Relaxed surfaces of AgCdIn2V3O12 (C2/c)

Miller indices refer to the conventional cell with roughly a = 12.4 Å, b = 13.2 Å, c = 6.9 Å, beta = 113.5°. A slab's termination, or an adsorbate's site, needn't be the most stable one. Unless it was free, the lattice is the bulk crystal's, which may come from another functional.

A (110) slab (4 Ag, 4 Cd, 8 In, 48 O and 12 V atoms), relaxed in r2SCAN with the first 42 atoms held:
76
Lattice="6.9761 0 0 2.4896 8.8679 0 0 0 32.1714" pbc="T T F"
O 7.827 5.797 11.515
Ag 2.49 3.854 11.69
Ag 5.978 3.854 11.69
O 4.128 1.911 11.865
O 4.785 5.952 11.895
O 4.816 8.742 12.493
In 0.2 0.073 12.836
V 3.789 0.719 13.003
O 7.601 8.459 13.095
V 4.234 5.926 13.507
O 7.616 3.935 13.639
O 3.683 4.332 13.743
Cd 7.722 6.244 13.786
O 2.896 6.992 13.753
O 3.564 1.439 14.499
O 7.052 1.384 14.451
O 5.571 6.31 14.531
V 7.277 2.962 14.97
In 3.688 3.212 15.588
O 5.814 3.578 15.74
O 1.623 3.018 16.1
O 7.842 5.85 16.072
O 3.652 5.29 16.431
In 5.778 5.656 16.583
V 2.188 5.906 17.202
O 3.895 2.558 17.64
O 5.902 7.428 17.672
O 2.414 7.484 17.72
O 6.57 1.876 18.418
Cd 1.744 2.624 18.386
O 5.783 4.536 18.428
O 1.849 4.933 18.532
V 5.232 2.942 18.665
O 1.865 0.409 19.076
V 5.676 8.149 19.169
In 9.266 8.795 19.335
O 4.65 0.125 19.679
O 4.681 2.916 20.276
O 5.337 6.957 20.307
Ag 3.488 5.014 20.481
Ag 6.976 5.014 20.481
O 1.639 3.071 20.656
O 3.219 4.435 7.344
O 6.227 4.473 7.446
In 8.219 4.572 7.94
V 4.687 4.709 8.276
O 6.391 1.327 8.908
O 4.672 6.264 8.922
O 8.411 6.39 8.87
O 2.128 0.688 9.567
O 1.312 3.319 9.578
O 4.605 3.649 9.594
Cd 4.298 1.438 9.658
V 0.724 1.712 9.859
O 6.814 8.102 10.305
V 8.161 7.018 10.405
In 4.75 7.619 10.507
O 2.641 7.863 10.907
O 7.204 1.755 11.501
O 2.262 7.113 20.671
O 6.825 1.005 21.264
In 4.716 1.249 21.665
V 1.304 1.85 21.766
O 2.652 0.766 21.866
V 8.742 7.156 22.312
Cd 5.168 7.43 22.513
O 4.861 5.219 22.577
O 8.154 5.549 22.593
O 7.338 8.18 22.605
O 4.794 2.604 23.249
O 1.054 2.478 23.301
O 3.075 7.541 23.264
V 4.778 4.159 23.896
In 1.247 4.296 24.231
O 3.239 4.395 24.725
O 6.247 4.433 24.827

A (110) slab (4 Ag, 4 Cd, 8 In, 48 O and 12 V atoms), relaxed in r2SCAN with the first 40 atoms held:
76
Lattice="6.9761 0 0 2.4896 8.8679 0 0 0 31.9685" pbc="T T F"
O 1.623 3.018 11.69
O 7.842 5.85 11.662
O 3.652 5.29 12.022
In 5.778 5.656 12.174
V 2.188 5.906 12.792
O 3.895 2.558 13.23
O 5.902 7.428 13.262
O 2.414 7.484 13.31
O 6.57 1.876 14.009
Cd 1.744 2.624 13.976
O 5.783 4.536 14.018
O 1.849 4.933 14.122
V 5.232 2.942 14.255
O 1.865 0.409 14.666
V 5.676 8.149 14.759
In 9.266 8.795 14.925
O 4.65 0.125 15.269
O 4.681 2.916 15.866
O 5.337 6.957 15.897
Ag 3.488 5.014 16.072
Ag 6.976 5.014 16.072
O 1.639 3.071 16.246
O 2.295 7.112 16.277
O 6.813 1.035 16.875
In 4.686 1.234 17.218
V 1.3 1.879 17.385
O 2.622 0.751 17.477
V 8.72 7.087 17.889
O 5.127 5.095 18.021
O 8.169 5.492 18.125
O 7.383 8.152 18.135
Cd 5.232 7.405 18.167
O 4.563 2.545 18.833
O 1.075 2.6 18.881
O 3.081 7.47 18.913
V 4.788 4.123 19.351
In 8.174 4.372 19.97
O 3.325 4.739 20.122
O 6.11 4.178 20.481
O 5.353 7.01 20.453
O 4.102 1.957 7.412
O 4.99 5.586 7.511
Ag 5.841 3.24 7.82
Ag 2.199 3.053 7.899
O 2.286 0.006 8.125
V 3.802 0.705 8.536
O 7.629 8.398 8.465
In 2.735 8.863 8.537
V 4.309 5.769 8.978
O 2.851 6.819 8.975
O 7.585 3.968 9.136
O 3.722 4.207 9.388
Cd 7.713 6.318 9.463
O 3.717 1.389 10.075
O 7.052 1.394 10.068
O 5.571 6.28 10.08
V 7.297 2.981 10.572
In 3.719 3.168 11.23
O 5.858 3.571 11.323
O 8.13 6.441 20.717
In 3.281 6.878 21.03
V 6.694 6.993 21.578
O 3.302 8.753 21.915
O 1.428 3.656 21.972
O 6.996 8.559 22.14
Cd 6.345 3.76 22.819
O 3.125 5.822 22.824
O 6.354 5.969 22.826
O 4.188 3.224 22.928
V 2.688 4.201 23.097
In 4.304 1.231 23.449
V 0.761 0.479 23.52
O 6.342 1.663 23.67
O 2.353 1.07 23.995
O 2.866 8.111 24.465
O 2.051 4.088 24.57

A (100) slab (4 Ag, 4 Cd, 8 In, 48 O and 12 V atoms), relaxed in r2SCAN with the first 30 atoms held:
76
Lattice="6.9761 0 0 0 13.3363 0 0 0 26.0682" pbc="T T F"
O 2.896 3.72 11.196
O 6.384 9.616 11.196
Ag 2.49 0 11.714
Ag 5.978 0 11.714
V 4.234 2.756 11.714
Cd 0.746 3.179 11.714
Cd 4.234 10.157 11.714
V 0.746 10.58 11.714
O 5.571 3.72 12.231
O 2.083 9.616 12.231
O 3.683 1.713 12.942
O 0.195 11.623 12.942
O 0.64 1.346 13.126
O 4.128 11.99 13.126
O 0.866 4.39 13.693
O 4.354 8.947 13.693
O 5.902 6.632 13.855
O 2.414 6.705 13.855
In 5.778 4.581 14.205
In 2.29 8.755 14.205
O 3.652 4.205 14.333
O 0.163 9.131 14.333
V 2.188 5.176 14.506
V 5.676 8.16 14.506
V 0.301 1.492 14.768
V 3.789 11.845 14.768
O 5.814 2.463 14.941
O 2.326 10.874 14.941
In 3.688 2.087 15.068
In 0.2 11.249 15.068
O 6.939 5.21 7.278
O 3.451 8.126 7.278
O 6.749 2.21 7.938
O 3.261 11.126 7.938
O 4.795 0.06 7.955
O 1.307 13.276 7.955
O 2.626 2.532 8.297
O 6.114 10.804 8.297
In 4.727 2.091 8.404
In 1.239 11.246 8.404
V 1.155 1.494 8.6
V 4.643 11.842 8.6
V 6.332 5.159 8.744
V 2.844 8.177 8.744
O 4.737 4.211 8.763
O 1.249 9.125 8.763
In 2.655 4.542 9.216
In 6.143 8.794 9.216
O 2.549 6.574 9.267
O 6.037 6.762 9.267
O 0.601 4.391 9.763
O 4.09 8.945 9.763
O 0.981 1.359 10.275
O 4.469 11.978 10.275
O 4.79 1.715 10.49
O 1.301 11.621 10.49
O 3.567 0.034 15.423
O 0.078 13.302 15.423
O 1.638 2.258 15.56
O 5.126 11.079 15.56
O 1.826 5.304 16.157
O 5.314 8.032 16.157
O 5.762 5.055 16.252
O 2.274 8.282 16.252
O 3.87 3.004 17.092
O 0.382 10.332 17.092
Ag 0.059 6.652 17.337
Ag 3.547 6.684 17.337
Cd 1.711 3.443 17.458
Cd 5.199 9.893 17.458
V 5.243 4.079 17.59
V 1.755 9.258 17.59
O 6.691 3.363 18.177
O 3.203 9.973 18.177
O 4.607 5.193 18.639
O 1.119 8.143 18.639

A (310) slab (6 Ag, 6 Cd, 12 In, 72 O and 18 V atoms), relaxed in r2SCAN with the first 55 atoms held:
114
Lattice="6.9761 0 0 2.4896 20.8411 0 0 0 28.0524" pbc="T T F"
In 7.176 11.497 11.574
O 5.337 8.088 11.703
Cd 1.744 3.349 11.789
V 5.232 3.755 11.908
O 2.295 8.39 11.982
O 5.111 11.169 12.012
O 6.57 2.685 12.134
O 7.842 18.099 12.071
V 7.277 15.016 12.29
O 3.564 13.437 12.506
O 7.052 13.367 12.485
O 3.652 17.743 12.633
In 5.778 18.139 12.616
Ag 3.488 6.4 12.681
Ag 6.976 6.4 12.681
In 3.688 15.503 12.745
O 5.814 15.899 12.728
O 5.902 20.205 12.856
O 9.39 20.276 12.876
V 9.164 18.626 13.072
O 7.383 10.116 13.227
O 1.865 1.632 13.349
O 8.6 15.543 13.291
O 4.681 4.411 13.379
V 1.744 9.046 13.454
Cd 5.232 9.452 13.572
O 1.639 4.712 13.659
In 6.776 1.304 13.787
V 3.187 0.649 13.909
O 4.65 1.629 14.015
O 3.081 9.826 14.221
O 1.193 7.7 14.341
O 5.127 7.296 14.414
O 8.825 18.306 14.688
O 5.783 17.902 14.762
O 3.895 15.776 14.881
O 6.813 3.131 15.087
V 1.3 4.112 15.194
In 4.686 3.456 15.315
O 2.848 0.048 15.443
Cd 8.72 16.15 15.53
V 5.232 16.556 15.648
O 6.782 0.349 15.723
O 2.622 3.129 15.753
O 5.353 10.059 15.812
O 6.57 15.486 15.875
V 4.788 6.976 16.03
O 4.563 5.326 16.226
O 1.075 5.397 16.246
O 1.162 9.702 16.374
In 3.288 10.099 16.357
Ag 3.488 19.201 16.422
Ag 6.976 19.201 16.422
In 1.198 7.463 16.486
O 3.325 7.859 16.469
O 6.226 11.478 7.42
O 8.32 13.354 7.48
Cd 4.239 11.319 8.15
V 7.682 11.993 8.174
O 2.072 10.808 8.33
O 4.853 16.166 8.314
O 0.712 5.105 8.466
O 3.72 5.208 8.566
In 5.715 5.489 8.962
O 5.909 7.529 9.04
O 2.131 7.442 9.14
V 2.17 5.758 9.207
Ag 2.43 14.387 9.159
Ag 5.907 14.374 9.154
O 2.77 17.79 9.265
O 4.265 9.63 9.637
V 4.217 16.939 9.635
O 7.192 12.543 9.742
O 4.148 12.738 9.91
Cd 7.747 17.5 9.929
In 2.192 9.351 9.978
V 5.641 8.727 10.182
O 7.081 9.73 10.258
O 5.589 17.829 10.415
O 3.698 15.628 10.647
O 7.638 15.353 10.668
O 2.076 5.338 10.845
O 5.85 5.092 10.984
O 3.916 3.027 11.188
O 2.332 11.164 11.339
V 3.786 12.146 11.46
O 6.898 12.256 16.787
V 6.63 10.571 16.909
O 3.415 12.027 16.943
O 4.851 2.093 17.006
O 6.155 7.445 16.958
O 1.902 14.465 17.081
O 4.687 17.217 17.118
V 6.263 1.061 17.197
Cd 2.673 1.394 17.258
In 6.808 14.123 17.52
O 8.482 17.473 17.463
O 0.59 1.813 17.908
V 3.129 13.444 17.867
O 4.732 14.33 18.076
O 8.195 20.545 18.122
O 4.921 20.213 18.23
O 6.202 10.2 18.396
O 6.881 15.693 18.999
In 4.806 16.266 19.013
V 8.339 16.776 18.994
O 2.509 13.008 19.263
O 2.8 16.003 19.449
V 4.862 19.789 19.871
O 4.951 18.1 19.958
O 8.063 17.993 20.124
In 8.287 20.029 20.119
O 3.312 20.311 20.52
O 6.313 20.457 20.596

A (010) slab (4 Ag, 4 Cd, 8 In, 48 O and 12 V atoms), relaxed in r2SCAN:
76
Lattice="6.9761 0 0 -1.997 11.6919 0 0 0 27.9696" pbc="T T F"
O 6.132 3.592 7.283
O 2.252 8.039 7.292
Ag 3.806 0.145 7.55
O 3.009 10.253 8.59
O 5.353 1.432 8.651
V 5.727 3.081 8.734
V 2.701 8.588 8.716
O 2.233 1.301 8.868
O -0.748 10.386 8.941
O 4.243 3.953 9.321
O 4.198 7.752 9.31
In 2.301 3.315 9.556
In -0.831 8.374 9.564
O 0.2 3.277 9.825
O 1.277 8.39 9.835
V 1.74 -0.001 9.907
O 2.076 5.336 10.3
O -0.612 6.358 10.308
Cd 3.283 11.663 10.371
Cd 4.22 5.847 10.694
O 0.437 0.499 10.92
O 1.074 11.2 10.888
V 0.738 5.851 11.274
O 2.339 2.563 11.578
O -0.85 9.118 11.598
O 5.113 1.962 11.676
O 3.36 9.724 11.668
In 0.19 2.467 11.866
In 1.301 9.235 11.854
O 0.216 4.612 12.316
O 1.27 7.083 12.317
V 3.825 2.766 12.516
V 4.642 8.918 12.528
O 4.151 4.412 12.582
O 4.307 7.276 12.589
O 0.154 2.127 13.914
O 1.33 9.565 13.904
Ag 2.48 5.835 13.983
Ag 5.968 5.835 13.986
O 3.642 2.127 14.055
O 4.818 9.565 14.066
O 0.663 4.412 15.388
O 0.819 7.276 15.381
V 1.154 8.918 15.441
V 0.337 2.766 15.454
O 3.704 4.612 15.653
O 4.758 7.083 15.653
In 3.678 2.467 16.104
In 4.789 9.235 16.115
O 1.625 1.962 16.294
O -0.128 9.724 16.301
O 5.827 2.563 16.391
O 2.638 9.118 16.372
V 4.226 5.851 16.696
O 3.925 0.499 17.05
O 4.562 11.2 17.081
Cd 0.732 5.847 17.276
Cd -0.205 11.663 17.599
O 5.564 5.336 17.669
O 2.876 6.358 17.662
V 5.228 -0.001 18.062
O 3.688 3.277 18.145
O 4.765 8.39 18.135
In 5.789 3.315 18.414
In 2.657 8.374 18.405
O 0.755 3.953 18.649
O 0.71 7.752 18.659
O 2.74 10.386 19.029
O 5.721 1.301 19.102
V 2.239 3.081 19.236
O 1.865 1.432 19.319
V -0.787 8.588 19.253
O -0.479 10.253 19.379
Ag 0.318 0.145 20.419
O 2.644 3.592 20.686
O -1.236 8.039 20.678
